Relaxed crystal structures

Cs2Ta3Br9 (C2/m), relaxed in r2SCAN:
{"group": "C2/m", "cell": {"a": 11.735, "b": 17.467, "c": 10.723, "beta": 119.38}, "sites": [["Cs", "8j", 0.1052, 0.1518, 0.3255], ["Ta", "4i", 0.4081, 0, 0.123], ["Ta", "8j", 0.127, 0.4164, 0.1302], ["Br", "4g", 0, 0.2918, 0], ["Br", "4i", 0.1815, 0, 0.6752], ["Br", "4i", 0.2833, 0, 0.2882], ["Br", "8j", 0.0443, 0.3961, 0.3134], ["Br", "8j", 0.1977, 0.1987, 0.6904], ["Br", "8j", 0.2296, 0.105, 0.9917]]}

K2Ta3Cl9 (C2/m), relaxed in r2SCAN:
{"group": "C2/m", "cell": {"a": 10.1, "b": 16.661, "c": 9.549, "beta": 115.18}, "sites": [["K", "8j", 0.1062, 0.1613, 0.3219], ["Ta", "4i", 0.3807, 0, 0.1277], ["Ta", "8j", 0.1331, 0.4136, 0.1407], ["Cl", "4g", 0, 0.2925, 0], ["Cl", "4i", 0.1792, 0, 0.6649], ["Cl", "4i", 0.2289, 0, 0.2865], ["Cl", "8j", 0.0173, 0.3964, 0.319], ["Cl", "8j", 0.1954, 0.1968, 0.676], ["Cl", "8j", 0.1985, 0.1044, 0.9842]]}

KTaOCl4 (C2), relaxed in r2SCAN:
{"group": "C2", "cell": {"a": 12.811, "b": 3.916, "c": 7.258, "beta": 107.19}, "sites": [["K", "2a", 0, 0, 0], ["Ta", "2b", 0, 0.5386, 0.5], ["O", "2b", 0, 0.0033, 0.5], ["Cl", "4c", 0.1351, 0.4956, 0.3347], ["Cl", "4c", 0.1387, 0.496, 0.8037]]}
